Relaxed structures: P4/mmm Ba2Nb5O9(001) on Fm-3m NaBr(100)

1 cell of Ba2Nb5O9(001) on 1 of NaBr(100), with [010] along [011]; the film is strained by −0.1% and −0.1% in the plane and +0.2% along its normal. The learned potential PET-MAD placed the film on the substrate, for up to three pairs of terminations. DFT then relaxed up to 6 Å on each side of the interface, with the rest of the substrate held and the rest of the film rigid, and the same atoms of each slab alone.

The interface (Ba2Br7Na7Nb5O9), relaxed in r2SCAN+rVV10:
30
Lattice="4.165 0 0 0 4.165 0 0 0 44.8" pbc="T T F"
Br 2.084 2.077 7.175
Na 0.003 4.162 7.304
Na 2.091 2.085 10.166
Br 0 4.162 10.203
Na 0 0 13.136
Br 2.083 2.083 13.136
Br 0 0 16.081
Na 2.083 2.083 16.081
Na 0 0 19.026
Br 2.083 2.083 19.026
Na 2.088 2.083 21.893
Br 0.006 0.001 22.025
Br 2.091 2.083 24.804
Na 0.009 0 25.572
O 2.089 0 27.428
O 0.008 2.083 27.428
Nb 2.09 2.083 27.52
O 0.007 0.001 29.548
Nb 2.09 0 29.502
Nb 0.008 2.083 29.502
Nb 2.089 2.083 31.529
O 2.09 0 31.637
O 0.007 2.083 31.637
Ba 0.008 0.002 33.518
O 2.088 2.082 33.667
Nb 2.091 2.082 35.641
O 0.007 2.083 35.658
O 2.091 4.163 35.658
Ba 0.016 0.001 37.491
O 2.083 2.078 37.62

The strained slab of P4/mmm Ba2Nb5O9(001) alone (Ba2Nb5O9), relaxed in r2SCAN+rVV10:
16
Lattice="4.165 0 0 0 4.165 0 0 0 24" pbc="T T F"
O 2.099 0.002 6.925
O 0.016 2.083 6.925
Nb 2.099 2.084 7.015
Nb 0.015 2.083 8.974
Nb 2.098 4.162 8.974
O 0.016 0.002 9.05
Nb 2.098 2.085 11.021
O 2.099 0.002 11.12
O 0.016 2.083 11.12
Ba 0.017 0.002 13.003
O 2.097 2.083 13.151
O 0.016 2.084 15.143
Nb 2.1 2.083 15.126
O 2.1 4.164 15.142
Ba 0.025 0.002 16.976
O 2.092 2.079 17.105

The interface (Ba2Br7Na7Nb5O9), relaxed in r2SCAN+rVV10:
30
Lattice="4.165 0 0 0 4.165 0 0 0 44.8" pbc="T T F"
Br 2.084 2.077 6.958
Na 0.003 4.162 7.088
Na 2.091 2.085 9.949
Br 0 4.162 9.987
Na 0 0 12.919
Br 2.083 2.083 12.919
Br 0 0 15.864
Na 2.083 2.083 15.864
Na 0 0 18.809
Br 2.083 2.083 18.809
Na 2.087 2.079 21.713
Br 0.004 4.162 21.805
Br 2.09 2.077 24.612
Na 0.008 4.159 25.069
O 0.009 4.159 27.574
Ba 2.091 2.076 27.789
O 0.009 2.076 29.576
Nb 0.009 4.158 29.58
O 2.091 4.158 29.576
O 0.009 4.159 31.549
Ba 2.091 2.075 31.716
O 0.008 2.075 33.572
O 2.09 4.157 33.572
Nb 0.009 4.158 33.68
O 2.092 2.074 35.633
Nb 0.011 2.067 35.743
Nb 2.09 4.156 35.743
Nb 0.014 0 37.681
O 0.006 2.077 37.8
O 2.09 4.158 37.798

The strained slab of P4/mmm Ba2Nb5O9(001) alone (Ba2Nb5O9), relaxed in r2SCAN+rVV10:
16
Lattice="4.165 0 0 0 4.165 0 0 0 24" pbc="T T F"
O 0.007 4.158 6.939
Ba 2.098 2.071 7.008
O 0.012 2.074 8.868
Nb 0.012 4.155 8.878
O 2.093 4.155 8.868
O 0.01 4.157 10.863
Ba 2.094 2.074 11.012
O 0.01 2.074 12.883
O 2.091 4.156 12.883
Nb 0.011 4.157 12.991
O 2.094 2.073 14.944
Nb 0.012 2.066 15.054
Nb 2.092 4.155 15.055
Nb 0.015 4.164 16.992
O 0.008 2.076 17.111
O 2.092 4.157 17.109
